Relaxed surfaces of BiCl3 (P-3)

Miller indices refer to the conventional cell with roughly a = 7.4 Å, c = 4.4 Å. A slab's termination, or an adsorbate's site, needn't be the most stable one. Unless it was free, the lattice is the bulk crystal's, which may come from another functional.

A (10-10) slab (6 Bi and 18 Cl atoms), relaxed in r2SCAN+rVV10:
24
Lattice="4.3978 0 0 0 7.4155 0 0 0 34.8283" pbc="T T F"
Cl 1.095 6.742 7.509
Cl 3.344 1.614 9.443
Bi 1.079 7.32 9.888
Cl 1.081 4.304 10.058
Cl 3.313 6.411 11.527
Bi 3.853 3.636 11.985
Cl 1.174 1.686 12.303
Cl 1.087 4.872 13.564
Cl 3.282 2.517 14.739
Cl 3.28 5.679 16.093
Bi 0.57 3.703 16.324
Cl 1.111 0.782 16.668
Cl 3.286 2.926 18.16
Bi 3.828 0.004 18.504
Cl 1.118 5.444 18.735
Cl 1.116 1.19 20.089
Cl 3.311 6.251 21.264
Cl 3.223 2.022 22.525
Bi 0.544 0.072 22.843
Cl 1.085 4.712 23.301
Cl 3.317 6.819 24.77
Bi 3.319 3.803 24.94
Cl 1.054 2.093 25.385
Cl 3.302 4.381 27.32

A (10-10) slab (8 Bi and 24 Cl atoms), relaxed in r2SCAN+rVV10 with the first 10 atoms held:
32
Lattice="4.3978 0 0 0 7.4155 0 0 0 41.2503" pbc="T T F"
Cl 1.112 0.783 16.661
Cl 3.286 2.925 18.167
Bi 3.859 0 18.484
Cl 1.112 5.445 18.718
Cl 1.112 1.187 20.074
Cl 3.286 6.228 21.176
Cl 3.286 1.97 22.532
Bi 0.538 0 22.766
Cl 1.112 4.491 23.083
Cl 3.286 6.633 24.589
Cl 1.093 6.739 7.509
Cl 3.341 1.613 9.443
Bi 1.076 7.317 9.888
Cl 1.078 4.301 10.058
Cl 3.31 6.407 11.525
Bi 3.848 3.63 11.983
Cl 1.17 1.681 12.303
Cl 1.083 4.866 13.559
Cl 3.277 2.511 14.735
Cl 3.277 5.676 16.076
Bi 0.562 3.7 16.321
Bi 3.836 3.715 24.929
Cl 1.121 1.74 25.174
Cl 1.121 4.905 26.515
Cl 3.315 2.549 27.692
Cl 3.227 5.735 28.948
Bi 0.55 3.786 29.268
Cl 1.088 1.008 29.725
Cl 3.32 3.114 31.193
Bi 3.322 0.099 31.362
Cl 1.057 5.803 31.807
Cl 3.305 0.676 33.741
